Relaxed point defects in Sc2Rh5Te (Pbam)

Each is one defect in a periodic cell, named by the atoms that it adds and removes. Nearby atoms may have rearranged, and its site needn't be the most stable one. Unless it was free, the lattice is the bulk crystal's, which may come from another functional.

One interstitial H atom (HRh40Sc16Te8), relaxed in r2SCAN with the lattice free:
65
Lattice="-5.5769 -0.007 8.2012 -0.0013 0.0034 -16.4034 -0.0097 -10.9477 8.204" pbc="T T T"
Rh -0.009 0 -14.362
Sc -1.009 -1.568 -12.306
Te -0.007 -5.473 -10.259
Rh -2.468 -2.701 -10.258
Te -2.784 -0.008 -10.252
Rh -0.003 -0.003 -10.256
Sc -1.794 -7.04 -8.206
Rh -1.136 -4.237 -8.208
Sc -1.016 -1.578 -8.215
Rh -3.935 -1.256 -8.219
Rh -0.335 -8.171 -6.156
Rh -2.796 -5.477 -6.158
Te -0.007 -5.48 -6.159
Rh -5.256 -2.774 -6.162
Rh -2.469 -2.699 -6.161
Te -2.848 -0.018 -6.171
Rh -1.668 -9.708 -4.104
Sc -1.794 -7.039 -4.108
Rh -4.454 -6.709 -4.108
Rh -1.137 -4.237 -4.111
Sc -3.794 -3.91 -4.108
Sc -1.008 -1.582 -4.105
Rh -3.926 -1.247 -4.103
Rh -3.12 -8.248 -2.053
Rh -0.336 -8.169 -2.052
Rh -2.796 -5.474 -2.058
Te -0.005 -5.473 -2.059
Rh -5.255 -2.79 -2.057
Rh -2.466 -2.702 -2.061
Rh -0.005 -0.007 -2.054
Te -2.806 -0.021 -2.038
Rh -1.665 -9.706 -0.002
Sc -4.589 -9.385 -0.014
Sc -1.803 -7.03 -0.016
Rh -4.46 -6.722 -0.01
Rh -1.135 -4.232 -0.01
Sc -3.795 -3.919 -0.005
Sc -1.011 -1.572 -0.01
Rh -3.928 -1.261 -0.004
Rh -3.13 -8.255 2.043
Rh -0.309 -8.096 2
Rh -2.792 -5.48 2.043
Rh -5.257 -2.794 2.045
Rh -2.467 -2.703 2.044
Rh -5.543 -0.056 2.018
Te -2.785 -0.008 2.045
H -0.574 -9.574 2.842
Sc -4.594 -9.383 4.101
Sc -1.8 -7.027 4.098
Rh -4.455 -6.721 4.093
Rh -1.133 -4.234 4.094
Sc -3.794 -3.917 4.091
Rh -3.92 -1.253 4.097
Rh -1.711 -9.723 4.151
Rh -3.123 -8.251 6.147
Rh -0.34 -8.172 6.143
Rh -2.791 -5.479 6.14
Rh -5.254 -2.791 6.14
Rh -1.669 -9.711 8.198
Sc -4.574 -9.386 8.18
Rh -4.448 -6.717 8.188
Sc -3.792 -3.92 8.191
Rh -3.117 -8.258 10.246
Te -5.579 -5.452 10.242
Sc -4.527 -9.375 12.35
